Relaxed structures: Ba2Pt3ZnSi4

One point defect at a time was put into Ba2Pt3ZnSi4: Zn-on-Pt antisite (5-fold site); Si interstitial; B interstitial. The perfect cell has 30 atoms. Its lattice was held, and the atoms relaxed.

Ba2Pt3ZnSi4 (P-4m2), relaxed in r2SCAN:
{"group": "P-4m2", "cell": {"a": 4.409, "c": 10.16}, "sites": [["Ba", "2g", 0, 0.5, 0.2509], ["Pt", "1a", 0, 0, 0], ["Pt", "2g", 0, 0.5, 0.6139], ["Si", "1c", 0.5, 0.5, 0.5], ["Si", "1d", 0, 0, 0.5], ["Si", "2g", 0, 0.5, 0.8708], ["Zn", "1b", 0.5, 0.5, 0]]}

Ba2Pt3ZnSi4 (P-4m2), relaxed in PBEsol:
{"group": "P-4m2", "cell": {"a": 4.375, "c": 10.027}, "sites": [["Ba", "2g", 0, 0.5, 0.2507], ["Pt", "1a", 0, 0, 0], ["Pt", "2g", 0, 0.5, 0.6161], ["Si", "1c", 0.5, 0.5, 0.5], ["Si", "1d", 0, 0, 0.5], ["Si", "2g", 0, 0.5, 0.8692], ["Zn", "1b", 0.5, 0.5, 0]]}

Ba2Pt3ZnSi4 (P-4m2), relaxed in r2SCAN+D3(BJ)-ATM:
{"group": "P-4m2", "cell": {"a": 4.391, "c": 10.127}, "sites": [["Ba", "2g", 0, 0.5, 0.2507], ["Pt", "1a", 0, 0, 0], ["Pt", "2g", 0, 0.5, 0.6147], ["Si", "1c", 0.5, 0.5, 0.5], ["Si", "1d", 0, 0, 0.5], ["Si", "2g", 0, 0.5, 0.8704], ["Zn", "1b", 0.5, 0.5, 0]]}

A neutral Zn-on-Pt antisite (5-fold site) in Ba2Pt3ZnSi4 (P-4m2), 30-atom cell, relaxed in r2SCAN:
30
Lattice="4.4085 -4.4085 0 -4.4085 -8.8171 0 0 0 -10.16" pbc="T T T"
Pt -4.309 -8.89 -10.137
Pt -0.099 -8.744 -10.137
Zn -2.103 -6.683 -10.13
Zn 2.103 -2.134 -10.13
Si 2.149 -8.85 -8.9
Si 2.259 -4.375 -8.9
Si -2.204 -8.817 -8.755
Ba 0 -11.021 -7.585
Ba 0.058 -6.546 -7.644
Ba -0.058 -2.271 -7.644
Pt -2.204 -8.817 -6.25
Pt 2.195 -8.822 -6.229
Pt 2.214 -4.404 -6.229
Si -0.006 -8.678 -5.134
Si -2.063 -6.616 -5.139
Si 2.204 -6.613 -5.08
Si 0 -4.409 -5.079
Si 2.063 -2.201 -5.139
Si 0.006 -0.139 -5.134
Zn 0 -11.021 -3.881
Pt 0.032 -6.576 -3.886
Pt -0.032 -2.241 -3.886
Ba 2.15 -8.867 -2.551
Ba -2.204 -8.817 -2.602
Ba 2.259 -4.358 -2.551
Si 0.045 -6.586 -1.343
Si -0.045 -2.231 -1.343
Si 0 -11.021 -1.051
Pt 0 -4.409 -0.06
Zn 2.204 -6.613 -0.033

A neutral Zn-on-Pt antisite (5-fold site) in Ba2Pt3ZnSi4 (P-4m2), 30-atom cell, relaxed in PBEsol:
30
Lattice="4.3752 -4.3752 0 -4.375 -8.7502 0 0 0 -10.0273" pbc="T T T"
Pt -0.066 -8.672 -10.014
Zn -2.094 -6.606 -10.009
Zn 2.094 -2.144 -10.009
Pt 0.066 -0.079 -10.014
Si -2.187 -8.75 -8.661
Si 2.158 -8.771 -8.745
Si 2.217 -4.355 -8.745
Ba 0 -10.938 -7.517
Ba 0.038 -6.52 -7.527
Ba -0.038 -2.23 -7.527
Pt -2.187 -8.75 -6.179
Pt 2.176 -8.759 -6.183
Pt 2.199 -4.367 -6.183
Si -2.105 -6.562 -5.053
Si 2.105 -2.189 -5.053
Si -0.002 -8.67 -5.05
Si 2.188 -6.563 -5.026
Si 0 -4.375 -5.023
Si 0.002 -0.08 -5.05
Zn 0 -10.938 -3.753
Pt 0.022 -6.539 -3.842
Pt -0.022 -2.211 -3.842
Ba -2.187 -8.75 -2.555
Ba 2.149 -8.786 -2.525
Ba 2.226 -4.339 -2.525
Si 0.043 -6.534 -1.338
Si -0.043 -2.216 -1.338
Si 0 -10.938 -1.087
Zn 2.188 -6.563 -0.021
Pt 0 -4.375 -0.037

A neutral Zn-on-Pt antisite (5-fold site) in Ba2Pt3ZnSi4 (P-4m2), 30-atom cell, relaxed in r2SCAN+D3(BJ)-ATM:
30
Lattice="4.3909 -4.3909 0 -4.3909 -8.7817 0 0 0 -10.1271" pbc="T T T"
Pt -4.306 -8.857 -10.108
Pt -0.085 -8.706 -10.108
Zn -2.1 -6.644 -10.102
Zn 2.1 -2.137 -10.102
Si 2.153 -8.809 -8.858
Si 2.238 -4.364 -8.858
Si -2.195 -8.782 -8.738
Ba 0 -10.977 -7.574
Ba 0.049 -6.53 -7.613
Ba -0.049 -2.251 -7.613
Pt -2.195 -8.782 -6.235
Pt 2.185 -8.788 -6.221
Pt 2.205 -4.385 -6.221
Si -0.005 -8.666 -5.11
Si -2.078 -6.589 -5.114
Si 2.195 -6.586 -5.066
Si 0 -4.391 -5.065
Si 2.078 -2.193 -5.114
Si 0.005 -0.116 -5.11
Pt 0.028 -6.556 -3.876
Pt -0.028 -2.226 -3.876
Zn 0 -10.977 -3.842
Ba -2.195 -8.782 -2.586
Ba 2.147 -8.827 -2.545
Ba 2.244 -4.345 -2.545
Si 0.043 -6.558 -1.341
Si -0.043 -2.223 -1.341
Si 0 -10.977 -1.071
Pt 0 -4.391 -0.051
Zn 2.195 -6.586 -0.028

A neutral Si interstitial in Ba2Pt3ZnSi4 (P-4m2), 30-atom cell, relaxed in r2SCAN:
31
Lattice="4.4085 -4.4085 0 -4.4085 -8.8171 0 0 0 -10.16" pbc="T T T"
Zn -2.095 -11.007 -10.122
Si -2.52 -8.058 -10.058
Si 2.088 -4.336 -8.806
Si 2.101 -8.485 -8.723
Si -1.782 -9.24 -8.313
Ba 0.264 -11.209 -7.59
Ba -0.117 -6.526 -7.641
Ba -0.006 -2.112 -7.647
Pt 2.213 -8.742 -6.256
Pt 2.19 -4.384 -6.32
Pt -2.139 -8.838 -6.039
Si 0.109 -8.803 -5.087
Si 2.18 -6.532 -5.148
Si 0.019 -4.374 -5.135
Si 4.332 -4.407 -5.071
Si 2.26 -2.303 -5.106
Si -2.175 -6.501 -5.029
Pt -0.007 -2.189 -3.983
Pt 0.031 -11.021 -3.92
Pt 0.015 -6.554 -3.937
Ba -2.173 -8.863 -2.738
Ba 2.236 -8.652 -2.66
Ba 2.151 -4.386 -2.587
Si 0.082 -10.98 -1.394
Si -0.021 -6.613 -1.323
Si 0.059 -2.181 -1.265
Pt 4.068 -4.376 -0.184
Zn -2.205 -5.802 -0.129
Pt -0.121 -8.851 -0.013
Zn 2.193 -6.472 0
Pt -0.005 -4.405 -0.015

A neutral Si interstitial in Ba2Pt3ZnSi4 (P-4m2), 30-atom cell, relaxed in PBEsol:
31
Lattice="4.3752 -4.3752 0 -4.375 -8.7502 0 0 0 -10.0273" pbc="T T T"
Zn -2.106 -10.927 -10.008
Si -2.479 -7.991 -9.936
Si 2.07 -4.31 -8.687
Si 2.076 -8.408 -8.599
Si -1.753 -9.205 -8.203
Ba 0.271 -11.137 -7.491
Ba -0.125 -6.48 -7.54
Ba -0.006 -2.094 -7.542
Pt 2.198 -8.679 -6.182
Pt 2.169 -4.351 -6.244
Pt -2.136 -8.765 -5.957
Si 2.169 -6.488 -5.073
Si 0.017 -4.338 -5.06
Si 0.101 -8.731 -5.015
Si -2.16 -6.455 -4.959
Si 4.297 -4.377 -4.998
Si 2.225 -2.279 -5.028
Pt 0.023 -10.935 -3.86
Pt 0.015 -6.506 -3.862
Pt -0.008 -2.171 -3.887
Ba -2.155 -8.785 -2.704
Ba 2.211 -8.595 -2.635
Ba 2.134 -4.354 -2.552
Si 0.072 -10.895 -1.386
Si -0.018 -6.563 -1.317
Si 0.059 -2.16 -1.302
Pt 4.045 -4.35 -0.179
Zn -2.168 -5.751 -0.136
Pt -0.087 -8.783 -0.009
Zn 2.187 -6.432 -0.014
Pt -0.011 -4.335 -0.017

A neutral Si interstitial in Ba2Pt3ZnSi4 (P-4m2), 30-atom cell, relaxed in r2SCAN+D3(BJ)-ATM:
31
Lattice="4.3909 -4.3909 0 -4.3909 -8.7817 0 0 0 -10.1271" pbc="T T T"
Zn -2.094 -10.962 -10.093
Si -2.504 -8.026 -10.025
Si 2.079 -4.32 -8.776
Si 2.092 -8.451 -8.695
Si -1.774 -9.211 -8.285
Ba 0.266 -11.166 -7.567
Ba -0.12 -6.502 -7.618
Ba -0.007 -2.101 -7.622
Pt 2.18 -4.366 -6.305
Pt 2.205 -8.707 -6.242
Pt -2.133 -8.802 -6.018
Si 0.109 -8.767 -5.069
Si 2.172 -6.506 -5.13
Si 0.019 -4.356 -5.117
Si 4.312 -4.389 -5.053
Si 2.248 -2.295 -5.087
Si -2.168 -6.474 -5.012
Pt -0.007 -2.179 -3.957
Pt 0.029 -10.976 -3.9
Pt 0.014 -6.528 -3.915
Ba -2.164 -8.826 -2.728
Ba 2.225 -8.619 -2.652
Ba 2.142 -4.369 -2.577
Si 0.082 -10.936 -1.389
Si -0.02 -6.586 -1.324
Si 0.058 -2.171 -1.274
Pt 4.053 -4.361 -0.183
Zn -2.189 -5.779 -0.134
Pt -0.112 -8.815 -0.012
Zn 2.184 -6.45 -0.004
Pt -0.006 -4.375 -0.015

A neutral B interstitial in Ba2Pt3ZnSi4 (P-4m2), 30-atom cell, relaxed in r2SCAN:
31
Lattice="4.4085 -4.4085 0 -4.4085 -8.8171 0 0 0 -10.16" pbc="T T T"
B -1.181 -7.917 -10.057
Zn 2.244 -6.543 -10.11
Pt 0.027 -4.334 -10.107
Si -2.531 -8.832 -8.909
Si 2.112 -4.403 -8.739
Si -2.064 -4.226 -8.7
Ba -0.079 -10.886 -7.673
Ba -0.053 -6.65 -7.577
Ba -0.018 -2.126 -7.544
Pt -2.286 -8.757 -6.235
Pt 2.164 -8.797 -6.223
Pt 2.17 -4.341 -6.247
Si -0.064 -13.123 -5.082
Si -2.196 -10.975 -5.074
Si -0.078 -8.829 -5.07
Si -2.292 -6.59 -5.079
Si 2.142 -6.545 -5.117
Si -0.015 -4.393 -5.118
Pt -0.07 -6.606 -3.965
Pt -0.033 -2.141 -3.991
Pt -0.035 -10.987 -3.862
Ba 2.227 -8.723 -2.681
Ba 2.107 -4.4 -2.591
Ba -2.251 -8.815 -2.531
Si -0.054 -11.05 -1.33
Si -0.033 -2.156 -1.331
Si -0.022 -6.627 -1.232
Pt 0.471 -8.954 -0.142
Zn -2.131 -6.177 -0.055
Pt 4.139 -4.388 -0.015
Zn 2.089 -2.319 -0.013

A neutral B interstitial in Ba2Pt3ZnSi4 (P-4m2), 30-atom cell, relaxed in PBEsol:
31
Lattice="4.3752 -4.3752 0 -4.375 -8.7502 0 0 0 -10.0273" pbc="T T T"
Zn 2.207 -6.494 -9.996
Pt 0.027 -4.318 -10
B -1.185 -7.864 -9.923
Si -2.51 -8.763 -8.727
Si 2.105 -4.361 -8.628
Si -2.036 -4.191 -8.581
Ba -0.075 -10.8 -7.573
Ba -0.045 -6.59 -7.481
Ba -0.026 -2.123 -7.442
Pt -2.266 -8.691 -6.192
Pt 2.157 -4.307 -6.17
Pt 2.147 -8.73 -6.142
Si -0.052 -13.036 -5.017
Si -2.188 -10.881 -5.01
Si -0.081 -8.748 -5.005
Si -2.259 -6.548 -5.011
Si 2.122 -6.496 -5.037
Si -0.013 -4.364 -5.036
Pt -0.066 -6.554 -3.861
Pt -0.034 -2.129 -3.907
Pt -0.033 -10.903 -3.808
Ba 2.203 -8.667 -2.651
Ba 2.109 -4.353 -2.553
Ba -2.236 -8.747 -2.497
Si -0.042 -2.157 -1.351
Si -0.064 -10.969 -1.312
Si -0.026 -6.564 -1.275
Pt 0.473 -8.864 -0.146
Zn -2.133 -6.148 -0.06
Pt 4.138 -4.38 -0.01
Zn 2.06 -2.268 -0.008

A neutral B interstitial in Ba2Pt3ZnSi4 (P-4m2), 30-atom cell, relaxed in r2SCAN+D3(BJ)-ATM:
31
Lattice="4.3909 -4.3909 0 -4.3909 -8.7817 0 0 0 -10.1271" pbc="T T T"
Zn 2.227 -6.518 -10.083
Pt 0.028 -4.322 -10.083
B -1.183 -7.881 -10.02
Si -2.515 -8.797 -8.856
Si 2.109 -4.382 -8.715
Si -2.056 -4.208 -8.671
Ba -0.075 -10.842 -7.65
Ba -0.051 -6.619 -7.554
Ba -0.021 -2.124 -7.52
Pt 2.155 -8.762 -6.203
Pt -2.276 -8.722 -6.233
Pt 2.163 -4.324 -6.231
Si -0.059 -13.073 -5.068
Si -2.188 -10.927 -5.059
Si -0.081 -8.79 -5.055
Si -2.277 -6.568 -5.062
Si 2.13 -6.518 -5.095
Si -0.012 -4.38 -5.095
Pt -0.032 -2.134 -3.967
Pt -0.07 -6.58 -3.93
Pt -0.034 -10.943 -3.848
Ba 2.214 -8.691 -2.673
Ba 2.106 -4.378 -2.579
Ba -2.244 -8.78 -2.521
Si -0.057 -11.006 -1.324
Si -0.036 -2.155 -1.338
Si -0.026 -6.597 -1.248
Pt 0.464 -8.912 -0.143
Zn -2.126 -6.15 -0.059
Pt 4.137 -4.382 -0.012
Zn 2.077 -2.297 -0.011
